Relaxed point defects in Sr2Pa2O7 (Fd-3m)

Each is one defect in a periodic cell, named by the atoms that it adds and removes. Nearby atoms may have rearranged, and its site needn't be the most stable one. Unless it was free, the lattice is the bulk crystal's, which may come from another functional.

One interstitial He atom (HeO56Pa16Sr16), relaxed in r2SCAN with the lattice free:
89
Lattice="-0.0091 0.0091 -11.355 11.355 -0.0091 0.0092 11.355 -11.355 -11.3367" pbc="T T T"
O 12.759 -9.924 -21.252
O 16.196 -9.941 -21.271
Pa 19.887 -11.339 -19.83
O 18.467 -9.913 -19.021
O 21.313 -10.511 -18.404
O 15.631 -9.352 -18.428
O 13.337 -7.122 -18.414
O 12.852 -10.016 -17.796
He 11.199 -8.364 -17.173
Sr 19.825 -8.486 -17.05
Pa 14.221 -8.538 -16.998
O 15.631 -7.108 -16.184
O 15.064 -9.955 -15.581
O 18.474 -9.933 -15.603
O 7.112 -6.506 -15.632
O 4.841 -4.256 -15.604
O 12.759 -4.284 -15.612
O 10.575 -10.016 -15.52
O 12.852 -7.74 -15.52
O 9.958 -7.122 -15.034
Pa 11.373 -8.538 -14.151
Sr 17.041 -8.534 -14.173
Pa 8.532 -5.697 -14.206
Sr 14.185 -5.708 -14.187
Sr 11.361 -2.85 -14.182
Pa 5.681 -2.846 -14.18
O 7.108 -4.272 -13.386
O 12.79 -9.955 -13.308
O 7.694 -7.111 -12.787
O 15.611 -7.117 -12.76
O 9.946 -4.859 -12.787
O 4.27 -3.681 -12.756
O 2.024 -1.425 -12.765
O 6.517 -1.435 -12.756
O 15.625 -10.553 -12.747
O 9.943 -9.352 -12.74
O 12.188 -7.108 -12.74
O 18.455 -9.95 -12.166
O 12.777 -4.265 -12.175
Sr 17.019 -5.684 -11.353
Sr 8.51 -2.828 -11.362
Sr 14.199 -8.534 -11.331
Pa 19.864 -8.525 -11.337
Pa 11.352 -5.673 -11.346
Pa 2.846 -2.846 -11.345
Sr 0.006 0.001 -11.349
Pa 5.681 -0.01 -11.345
O 9.926 -7.09 -10.536
O 4.27 -1.435 -10.509
O 7.06 -4.225 -9.965
O 20.706 -9.922 -9.896
O 18.434 -7.679 -9.937
O 12.748 -6.515 -9.905
O 14.994 -4.281 -9.909
O 10.505 -4.244 -9.947
O 12.777 -2.015 -9.925
O 7.108 -0.804 -9.918
O 15.593 -7.12 -9.322
O 9.946 -1.403 -9.332
Sr 11.321 -8.486 -8.546
Pa 17.034 -8.525 -8.508
Pa 14.175 -5.706 -8.484
Sr 8.479 -5.644 -8.546
Sr 5.664 -2.828 -8.515
Pa 11.352 -2.844 -8.517
Sr 2.83 0.006 -8.491
O 12.748 -4.285 -7.675
O 9.858 -7.023 -7.168
O 17.845 -7.099 -7.091
O 15.593 -4.868 -7.07
O 9.926 -3.655 -7.1
O 12.188 -1.45 -7.083
O 4.256 -1.421 -7.082
O 7.694 -1.403 -7.079
O 7.079 -4.244 -6.52
Pa 5.679 -5.673 -5.674
Sr 11.321 -5.644 -5.704
Sr 14.199 -2.859 -5.656
Pa 8.509 -2.844 -5.674
Sr 5.686 -0.008 -5.665
Pa 11.373 -0.04 -5.652
O 9.943 -1.45 -4.838
O 9.351 -4.285 -4.277
O 7.1 -2.015 -4.249
O 1.435 -0.873 -4.245
O 4.27 -1.434 -3.646
Pa 2.848 -0.013 -2.831
Sr 8.544 -0.004 -2.841
O 9.952 -1.43 -1.414
